Relaxed structures: Pmmn CuTe(001) on Fm-3m Al(100)

5 cells of CuTe(001) on 8 of Al(100), with [010] along [001]; the film is strained by −0.2% and −0.4% in the plane and −0.1% along its normal. The learned potential PET-MAD placed the film on the substrate, for up to three pairs of terminations. DFT then relaxed up to 6 Å on each side of the interface, with the rest of the substrate held and the rest of the film rigid, and the same atoms of each slab alone.

The interface (48 Al, 20 Cu and 20 Te atoms), relaxed in r2SCAN+rVV10:
88
Lattice="2.8127 2.8127 0 -11.2508 11.2508 0 0 0 38.4" pbc="T T F"
Al 1.404 1.403 7.487
Al -1.409 4.216 7.487
Al 1.404 4.216 7.487
Al -4.221 7.028 7.487
Al -1.409 7.028 7.487
Al -7.034 9.841 7.487
Al -4.221 9.841 7.487
Al -7.034 12.654 7.487
Al -0.002 2.811 9.517
Al 2.81 2.811 9.517
Al -2.815 5.624 9.517
Al -0.002 5.624 9.517
Al -5.628 8.436 9.517
Al -2.815 8.436 9.517
Al -8.441 11.249 9.517
Al -5.628 11.249 9.517
Al 1.406 1.406 11.531
Al -4.219 4.219 11.531
Al -1.407 4.219 11.531
Al 1.406 4.219 11.531
Al -7.032 7.032 11.531
Al -4.219 7.031 11.531
Al -9.845 9.844 11.531
Al -7.032 9.844 11.531
Al -0.005 2.817 13.563
Al -2.812 5.622 13.561
Al -0.002 5.621 13.567
Al -8.438 8.442 13.567
Al -5.62 8.437 13.571
Al -2.821 8.444 13.566
Al -11.244 11.244 13.565
Al -8.437 11.255 13.574
Al -1.418 4.208 15.588
Al 1.401 4.222 15.57
Al -7.02 7.037 15.591
Al -4.226 7.028 15.583
Al -1.41 7.025 15.569
Al -9.834 9.858 15.6
Al -7.028 9.85 15.581
Al -9.843 12.654 15.58
Al 0.017 2.826 17.583
Al 2.783 2.808 17.581
Al -2.803 5.635 17.597
Al -0.032 5.598 17.561
Al -2.824 8.405 17.574
Al -5.602 8.466 17.577
Al -5.634 11.237 17.601
Al -8.407 11.28 17.575
Te -1.105 2.546 20.289
Te -3.316 4.765 20.329
Te -5.564 7.017 20.256
Te -7.818 9.292 20.297
Te -10.067 11.54 20.255
Cu 0.342 3.911 21.987
Cu -1.937 6.186 22.011
Cu -4.156 8.425 21.969
Cu -6.389 10.688 21.979
Cu -8.698 12.983 21.961
Cu 0.046 1.413 22.515
Cu -2.174 3.646 22.543
Cu -4.463 5.927 22.529
Cu -6.672 8.121 22.495
Cu -8.983 10.425 22.481
Te 1.46 2.812 24.143
Te -0.782 5.072 24.148
Te -3.035 7.316 24.148
Te -5.303 9.56 24.119
Te -7.555 11.803 24.098
Te -1.075 2.532 27.307
Te -3.325 4.782 27.307
Te -5.576 7.032 27.307
Te -7.826 9.283 27.307
Te -10.076 11.533 27.307
Cu 0.331 3.94 28.962
Cu -1.919 6.191 28.962
Cu -4.169 8.441 28.962
Cu -6.419 10.691 28.962
Cu -8.669 12.941 28.962
Cu 0.047 1.403 29.488
Cu -2.203 3.653 29.488
Cu -4.454 5.903 29.488
Cu -6.704 8.153 29.488
Cu -8.954 10.403 29.488
Te 1.455 2.807 31.152
Te -0.795 5.057 31.152
Te -3.045 7.307 31.152
Te -5.296 9.557 31.152
Te -7.546 11.808 31.152

The strained slab of Pmmn CuTe(001) alone (20 Cu and 20 Te atoms), relaxed in r2SCAN+rVV10:
40
Lattice="2.8127 2.8127 0 -11.2508 11.2508 0 0 0 24" pbc="T T F"
Te -1.072 2.532 6.596
Te -3.323 4.782 6.596
Te -5.573 7.033 6.596
Te -7.823 9.283 6.596
Te -10.073 11.533 6.596
Cu 0.334 3.939 8.254
Cu -1.916 6.189 8.254
Cu -4.166 8.439 8.254
Cu -6.417 10.689 8.254
Cu -8.667 12.939 8.254
Cu 0.052 1.408 8.781
Cu -2.198 3.658 8.781
Cu -4.448 5.909 8.781
Cu -6.698 8.159 8.781
Cu -8.948 10.409 8.781
Te 1.46 2.814 10.43
Te -0.791 5.064 10.43
Te -3.041 7.314 10.43
Te -5.291 9.564 10.43
Te -7.541 11.815 10.43
Te -1.068 2.536 13.541
Te -3.318 4.786 13.541
Te -5.568 7.036 13.541
Te -7.818 9.286 13.541
Te -10.069 11.536 13.541
Cu 0.339 3.944 15.196
Cu -1.911 6.194 15.196
Cu -4.161 8.444 15.196
Cu -6.412 10.695 15.196
Cu -8.662 12.945 15.196
Cu 0.054 1.407 15.722
Cu -2.196 3.657 15.722
Cu -4.446 5.907 15.722
Cu -6.696 8.157 15.722
Cu -8.946 10.407 15.722
Te 1.462 2.811 17.386
Te -0.788 5.061 17.386
Te -3.038 7.311 17.386
Te -5.288 9.561 17.386
Te -7.538 11.811 17.386
